Relaxed structures from a DFT study of Ge on Si's site next to interstitial Cl in Si (Fd-3m)

They can include metastable forms, forms that only their symmetry keeps from distorting, and reference structures, such as a clean host or a free molecule. Many lattices were held, and may come from another functional. Learned potentials proposed many of the starting structures, and made any amorphous part.

A supercell with the defect (1 Cl, 1 Ge and 63 Si atoms, charge +1), relaxed in r2SCAN:
65
Lattice="10.8884 0 0 0 0 10.8885 0 -10.8885 0" pbc="T T T"
Si 0.646 -10.194 0.724
Si 6.194 -10.139 0.727
Si 3.382 -7.456 0.698
Si 8.85 -7.472 0.669
Si 6.094 -4.789 0.701
Si 0.708 -4.742 0.652
Si 8.863 -2.03 0.679
Si 3.307 -2.022 0.827
Si 4.738 -8.844 2.046
Si 2.031 -6.099 2.048
Si 7.482 -6.141 2.038
Si 10.229 -3.403 2.021
Si 10.177 -8.832 2.062
Si 4.768 -3.391 2.063
Si 1.971 -0.657 2.131
Si 7.492 -0.699 2.051
Si 3.398 -10.212 3.434
Si 8.835 -10.216 3.417
Si 0.684 -7.487 3.404
Si 6.129 -7.532 3.379
Si 3.394 -4.76 3.408
Si 8.877 -4.788 3.365
Si 0.663 -2.059 3.423
Si 6.137 -2.051 3.415
Si 4.745 -6.208 4.684
Si 7.534 -3.427 4.714
Si 10.243 -0.672 4.731
Si 7.467 -8.872 4.782
Si 2.044 -8.84 4.776
Si 10.22 -6.133 4.76
Si 2.048 -3.393 4.776
Si 4.77 -0.696 4.767
Si 6.197 -4.931 5.949
Si 8.961 -2.089 6.028
Si 0.702 -10.228 6.125
Si 6.101 -10.234 6.146
Si 3.411 -7.503 6.14
Si 8.864 -7.519 6.108
Si 0.705 -4.783 6.122
Si 3.438 -2.064 6.139
Si 4.833 -3.641 7.27
Ge 7.639 -0.703 7.387
Si 4.753 -8.858 7.528
Si 10.228 -8.856 7.47
Si 7.511 -6.164 7.456
Si 2.068 -6.116 7.489
Si 10.252 -3.413 7.473
Si 2.062 -0.67 7.515
Si 6.562 -2.531 8.443
Si 6.129 -7.481 8.838
Si 0.615 -7.411 8.82
Si 3.45 -4.762 8.837
Si 8.858 -4.775 8.812
Si 0.694 -2.037 8.849
Si 8.895 -10.207 8.865
Si 3.196 -9.99 8.917
Cl 4.828 -1.382 8.923
Si 7.509 -8.826 10.175
Si 4.765 -6.139 10.206
Si 10.196 -6.086 10.2
Si 2.087 -3.366 10.196
Si 10.234 -0.679 10.218
Si 1.878 -8.691 10.272
Si 7.542 -3.487 10.276
Si 4.355 -0.226 10.656

A supercell with the defect (1 Cl, 1 Ge and 215 Si atoms, charge +1), relaxed in PBEsol:
217
Lattice="16.3327 0 0 0 0 16.3327 0 -16.3327 0" pbc="T T T"
Si 0.678 -15.65 0.687
Si 6.117 -15.654 0.691
Si 11.562 -15.65 0.695
Si 3.398 -12.933 0.68
Si 8.842 -12.929 0.687
Si 14.286 -12.924 0.699
Si 0.687 -10.23 0.67
Si 6.127 -10.211 0.678
Si 11.567 -10.205 0.685
Si 3.414 -7.5 0.663
Si 8.85 -7.487 0.677
Si 14.289 -7.484 0.684
Si 0.683 -4.769 0.678
Si 6.141 -4.774 0.662
Si 11.566 -4.766 0.681
Si 3.409 -2.044 0.681
Si 8.841 -2.048 0.692
Si 14.287 -2.043 0.687
Si 4.753 -14.291 2.046
Si 2.04 -11.581 2.047
Si 7.484 -11.569 2.044
Si 4.768 -8.853 2.038
Si 15.648 -8.887 2.008
Si 10.208 -8.845 2.042
Si 2.053 -6.144 2.015
Si 7.494 -6.128 2.038
Si 12.927 -6.122 2.04
Si 4.788 -3.41 2.016
Si 10.214 -3.403 2.045
Si 15.657 -3.407 2.037
Si 2.046 -0.682 2.038
Si 7.502 -0.677 2.031
Si 12.928 -0.68 2.047
Si 10.205 -14.287 2.05
Si 15.65 -14.292 2.05
Si 12.924 -11.564 2.052
Si 0.7 -7.553 3.334
Si 3.394 -15.655 3.409
Si 8.851 -15.655 3.408
Si 14.289 -15.656 3.409
Si 0.678 -12.938 3.415
Si 6.123 -12.936 3.401
Si 11.569 -12.931 3.41
Si 3.411 -10.223 3.397
Si 8.85 -10.211 3.402
Si 14.291 -10.213 3.41
Si 6.136 -7.496 3.395
Si 11.572 -7.487 3.401
Si 3.434 -4.79 3.358
Si 8.857 -4.771 3.4
Si 14.292 -4.766 3.395
Si 6.167 -2.055 3.363
Si 0.69 -2.05 3.394
Si 11.575 -2.044 3.409
Si 15.643 -6.227 4.655
Si 2.078 -3.432 4.703
Si 4.831 -0.678 4.692
Si 2.027 -14.304 4.788
Si 7.487 -14.291 4.761
Si 12.931 -14.294 4.771
Si 4.766 -11.581 4.763
Si 10.209 -11.57 4.765
Si 15.648 -11.578 4.775
Si 2.05 -8.865 4.751
Si 7.493 -8.852 4.762
Si 12.929 -8.846 4.764
Si 4.779 -6.135 4.752
Si 10.218 -6.127 4.763
Si 7.503 -3.406 4.757
Si 12.941 -3.401 4.772
Si 10.215 -0.681 4.769
Si 15.653 -0.697 4.755
Si 0.751 -4.94 5.94
Si 3.532 -2.102 5.997
Si 0.647 -15.673 6.141
Si 6.132 -15.659 6.119
Si 11.578 -15.657 6.136
Si 3.4 -12.937 6.13
Si 8.848 -12.933 6.12
Si 14.288 -12.943 6.143
Si 0.683 -10.212 6.121
Si 6.134 -10.223 6.118
Si 11.571 -10.209 6.121
Si 3.43 -7.517 6.106
Si 8.861 -7.494 6.118
Si 14.297 -7.491 6.12
Si 6.155 -4.787 6.111
Si 11.577 -4.763 6.126
Si 14.323 -2.059 6.138
Si 8.855 -2.044 6.124
Si 15.716 -3.643 7.265
Ge 2.205 -0.702 7.365
Si 4.775 -14.289 7.482
Si 10.202 -14.289 7.486
Si 15.635 -14.297 7.536
Si 2.045 -11.565 7.484
Si 7.495 -11.57 7.484
Si 12.924 -11.562 7.489
Si 4.781 -8.865 7.479
Si 15.655 -8.852 7.481
Si 10.219 -8.844 7.484
Si 2.065 -6.169 7.459
Si 7.509 -6.136 7.481
Si 12.947 -6.113 7.485
Si 4.804 -3.424 7.465
Si 10.218 -3.401 7.486
Si 7.495 -0.681 7.481
Si 12.943 -0.668 7.52
Si 1.142 -2.549 8.418
Si 8.842 -15.647 8.85
Si 0.671 -12.91 8.849
Si 6.13 -12.927 8.845
Si 11.462 -12.829 8.836
Si 3.407 -10.209 8.846
Si 8.818 -10.168 8.84
Si 14.285 -10.202 8.848
Si 0.689 -7.497 8.838
Si 6.134 -7.492 8.832
Si 11.579 -7.478 8.842
Si 3.448 -4.813 8.815
Si 8.856 -4.763 8.845
Si 14.335 -4.759 8.837
Si 6.138 -2.048 8.839
Si 3.443 -15.65 8.871
Si 14.073 -15.425 8.918
Si 11.563 -2.027 8.854
Cl 15.725 -1.388 8.951
Si 2.049 -14.269 10.185
Si 7.483 -14.286 10.211
Si 4.769 -11.565 10.204
Si 15.642 -11.557 10.215
Si 10.142 -11.503 10.225
Si 2.045 -8.85 10.207
Si 7.478 -8.825 10.21
Si 12.926 -8.842 10.209
Si 4.788 -6.15 10.201
Si 10.225 -6.112 10.204
Si 15.656 -6.144 10.201
Si 7.493 -3.405 10.205
Si 12.964 -3.361 10.196
Si 4.794 -0.684 10.212
Si 10.198 -0.671 10.216
Si 12.748 -14.118 10.276
Si 2.126 -3.507 10.27
Si 15.21 -0.196 10.687
Si 6.135 -15.65 11.58
Si 11.514 -15.628 11.603
Si 3.408 -12.927 11.567
Si 8.823 -12.913 11.579
Si 14.264 -12.886 11.591
Si 0.679 -10.205 11.572
Si 6.12 -10.197 11.567
Si 11.555 -10.189 11.575
Si 3.396 -7.48 11.566
Si 8.853 -7.47 11.564
Si 14.29 -7.489 11.573
Si 0.649 -4.781 11.583
Si 6.124 -4.762 11.561
Si 11.599 -4.745 11.554
Si 3.418 -2.027 11.569
Si 8.844 -2.04 11.573
Si 0.735 -15.555 11.653
Si 14.166 -2.011 11.73
Si 4.762 -14.292 12.93
Si 2.039 -11.57 12.927
Si 7.468 -11.557 12.938
Si 4.758 -8.842 12.926
Si 10.2 -8.832 12.935
Si 15.65 -8.846 12.935
Si 2.035 -6.125 12.939
Si 7.485 -6.121 12.924
Si 12.933 -6.119 12.926
Si 4.767 -3.403 12.931
Si 10.214 -3.4 12.921
Si 15.65 -3.381 12.949
Si 2.039 -0.695 12.948
Si 7.488 -0.681 12.94
Si 10.167 -14.27 12.959
Si 15.62 -14.242 12.974
Si 12.91 -11.538 12.956
Si 12.819 -0.642 13.042
Si 3.403 -15.652 14.295
Si 8.822 -15.646 14.315
Si 14.27 -15.636 14.324
Si 0.674 -12.904 14.315
Si 6.112 -12.925 14.297
Si 11.555 -12.92 14.303
Si 3.401 -10.209 14.285
Si 8.842 -10.202 14.293
Si 14.282 -10.19 14.307
Si 0.676 -7.49 14.298
Si 6.128 -7.487 14.282
Si 11.565 -7.475 14.291
Si 3.402 -4.762 14.29
Si 8.851 -4.763 14.279
Si 14.285 -4.76 14.295
Si 0.675 -2.038 14.315
Si 6.125 -2.043 14.294
Si 11.501 -2.046 14.354
Si 2.042 -8.856 15.647
Si 4.77 -6.129 15.64
Si 10.205 -6.118 15.649
Si 7.497 -3.402 15.643
Si 2.035 -14.291 15.652
Si 7.466 -14.281 15.666
Si 12.915 -14.272 15.676
Si 4.756 -11.565 15.655
Si 10.198 -11.56 15.661
Si 15.637 -11.562 15.661
Si 7.484 -8.843 15.652
Si 12.921 -8.831 15.659
Si 15.649 -6.123 15.653
Si 2.047 -3.404 15.657
Si 12.923 -3.398 15.659
Si 4.766 -0.681 15.654
Si 10.173 -0.667 15.689
Si 15.643 -0.673 15.665

A supercell with the defect (1 Cl, 1 Ge and 215 Si atoms, charge +1), relaxed in RPBE:
217
Lattice="16.3327 0 0 0 0 16.3327 0 -16.3327 0" pbc="T T T"
Si 0.678 -15.65 0.687
Si 6.117 -15.653 0.69
Si 11.56 -15.649 0.695
Si 3.399 -12.933 0.68
Si 8.841 -12.928 0.687
Si 14.286 -12.923 0.698
Si 0.687 -10.227 0.67
Si 6.126 -10.211 0.678
Si 11.566 -10.204 0.685
Si 3.414 -7.5 0.662
Si 8.85 -7.487 0.677
Si 14.289 -7.484 0.683
Si 0.683 -4.769 0.677
Si 6.14 -4.774 0.663
Si 11.566 -4.766 0.681
Si 3.409 -2.044 0.68
Si 8.841 -2.048 0.691
Si 14.287 -2.042 0.687
Si 4.754 -14.291 2.046
Si 15.65 -14.292 2.049
Si 2.04 -11.58 2.045
Si 7.483 -11.568 2.044
Si 4.768 -8.853 2.038
Si 15.648 -8.884 2.009
Si 10.208 -8.845 2.042
Si 2.053 -6.145 2.014
Si 7.494 -6.128 2.037
Si 12.927 -6.123 2.04
Si 4.788 -3.41 2.016
Si 10.214 -3.403 2.044
Si 15.657 -3.407 2.037
Si 2.046 -0.682 2.038
Si 7.503 -0.676 2.03
Si 12.928 -0.68 2.046
Si 10.204 -14.286 2.05
Si 12.924 -11.564 2.052
Si 0.7 -7.552 3.337
Si 3.395 -15.655 3.408
Si 8.851 -15.654 3.407
Si 14.288 -15.656 3.407
Si 0.678 -12.937 3.413
Si 6.123 -12.936 3.401
Si 11.568 -12.931 3.41
Si 3.411 -10.223 3.396
Si 8.849 -10.211 3.401
Si 14.291 -10.213 3.409
Si 6.136 -7.496 3.395
Si 11.573 -7.487 3.401
Si 3.434 -4.792 3.357
Si 8.858 -4.771 3.4
Si 14.293 -4.767 3.394
Si 6.168 -2.055 3.362
Si 0.69 -2.05 3.394
Si 11.574 -2.044 3.408
Si 15.643 -6.226 4.657
Si 2.078 -3.435 4.701
Si 4.832 -0.678 4.691
Si 2.027 -14.302 4.785
Si 7.487 -14.291 4.761
Si 12.931 -14.294 4.77
Si 4.765 -11.581 4.763
Si 10.209 -11.569 4.765
Si 15.648 -11.577 4.773
Si 2.05 -8.866 4.75
Si 7.493 -8.853 4.762
Si 12.929 -8.847 4.763
Si 4.779 -6.136 4.752
Si 10.218 -6.127 4.762
Si 7.503 -3.407 4.756
Si 12.94 -3.402 4.77
Si 10.215 -0.681 4.768
Si 15.652 -0.697 4.754
Si 0.751 -4.939 5.943
Si 3.537 -2.107 5.991
Si 0.643 -15.667 6.136
Si 6.132 -15.659 6.12
Si 11.576 -15.656 6.134
Si 3.399 -12.937 6.13
Si 8.847 -12.932 6.12
Si 14.286 -12.939 6.141
Si 0.683 -10.213 6.121
Si 6.134 -10.223 6.117
Si 11.57 -10.208 6.12
Si 3.43 -7.518 6.105
Si 8.861 -7.494 6.118
Si 14.297 -7.493 6.119
Si 6.156 -4.788 6.11
Si 11.577 -4.763 6.126
Si 14.322 -2.06 6.136
Si 8.855 -2.044 6.124
Si 15.714 -3.645 7.266
Ge 2.209 -0.702 7.36
Si 4.775 -14.289 7.483
Si 10.201 -14.288 7.486
Si 15.632 -14.293 7.534
Si 2.044 -11.566 7.485
Si 7.494 -11.569 7.484
Si 12.922 -11.561 7.489
Si 4.78 -8.866 7.479
Si 15.655 -8.852 7.481
Si 10.218 -8.844 7.484
Si 2.066 -6.171 7.459
Si 7.51 -6.136 7.48
Si 12.945 -6.116 7.485
Si 4.806 -3.426 7.465
Si 10.218 -3.401 7.486
Si 7.495 -0.681 7.481
Si 12.939 -0.667 7.518
Si 1.148 -2.56 8.416
Si 8.842 -15.647 8.849
Si 6.13 -12.926 8.845
Si 11.464 -12.831 8.837
Si 3.406 -10.209 8.846
Si 8.819 -10.17 8.84
Si 14.285 -10.202 8.848
Si 0.689 -7.498 8.839
Si 6.137 -7.495 8.832
Si 11.578 -7.479 8.843
Si 3.454 -4.819 8.815
Si 8.856 -4.763 8.845
Si 14.333 -4.762 8.837
Si 6.138 -2.048 8.839
Si 3.445 -15.647 8.876
Si 14.073 -15.425 8.918
Si 0.671 -12.911 8.85
Si 11.563 -2.028 8.855
Cl 15.745 -1.387 8.968
Si 2.046 -14.271 10.188
Si 7.483 -14.286 10.21
Si 4.768 -11.566 10.205
Si 15.642 -11.557 10.215
Si 10.143 -11.505 10.225
Si 2.045 -8.851 10.207
Si 7.479 -8.827 10.211
Si 12.926 -8.842 10.21
Si 4.792 -6.154 10.203
Si 10.224 -6.113 10.204
Si 15.656 -6.144 10.201
Si 7.493 -3.405 10.206
Si 12.962 -3.364 10.197
Si 4.795 -0.685 10.214
Si 10.198 -0.671 10.216
Si 12.75 -14.119 10.276
Si 2.133 -3.514 10.269
Si 15.205 -0.191 10.695
Si 6.135 -15.65 11.581
Si 11.513 -15.627 11.603
Si 3.407 -12.927 11.568
Si 8.822 -12.913 11.578
Si 14.263 -12.885 11.592
Si 0.678 -10.205 11.572
Si 6.12 -10.198 11.567
Si 11.555 -10.188 11.575
Si 3.397 -7.481 11.566
Si 8.852 -7.47 11.564
Si 14.29 -7.489 11.573
Si 0.651 -4.78 11.582
Si 6.125 -4.762 11.562
Si 11.596 -4.746 11.555
Si 3.417 -2.028 11.568
Si 8.844 -2.04 11.573
Si 0.731 -15.552 11.66
Si 14.162 -2.011 11.732
Si 4.762 -14.292 12.93
Si 2.039 -11.569 12.927
Si 7.468 -11.556 12.939
Si 4.758 -8.842 12.927
Si 10.199 -8.831 12.935
Si 15.65 -8.846 12.935
Si 2.035 -6.125 12.938
Si 7.485 -6.121 12.924
Si 12.933 -6.118 12.926
Si 4.766 -3.403 12.931
Si 10.213 -3.4 12.922
Si 15.649 -3.38 12.948
Si 2.039 -0.694 12.947
Si 7.488 -0.681 12.94
Si 10.166 -14.268 12.959
Si 15.619 -14.237 12.98
Si 12.909 -11.537 12.956
Si 12.816 -0.641 13.042
Si 3.404 -15.652 14.295
Si 8.822 -15.645 14.315
Si 14.269 -15.635 14.325
Si 0.675 -12.902 14.318
Si 6.112 -12.925 14.296
Si 11.554 -12.919 14.303
Si 3.401 -10.209 14.285
Si 8.842 -10.202 14.293
Si 14.282 -10.19 14.307
Si 0.677 -7.489 14.297
Si 6.128 -7.487 14.282
Si 11.565 -7.475 14.29
Si 3.402 -4.763 14.29
Si 8.851 -4.763 14.28
Si 14.285 -4.76 14.294
Si 0.675 -2.038 14.315
Si 6.126 -2.043 14.294
Si 11.501 -2.046 14.354
Si 2.041 -8.855 15.646
Si 4.77 -6.129 15.64
Si 10.205 -6.119 15.649
Si 7.496 -3.403 15.644
Si 2.035 -14.291 15.653
Si 7.466 -14.281 15.666
Si 12.913 -14.271 15.676
Si 4.756 -11.565 15.655
Si 10.198 -11.559 15.661
Si 15.637 -11.561 15.663
Si 7.484 -8.843 15.652
Si 12.921 -8.832 15.659
Si 15.65 -6.123 15.652
Si 2.047 -3.405 15.657
Si 12.923 -3.398 15.659
Si 4.766 -0.681 15.654
Si 10.173 -0.667 15.689
Si 15.643 -0.673 15.664
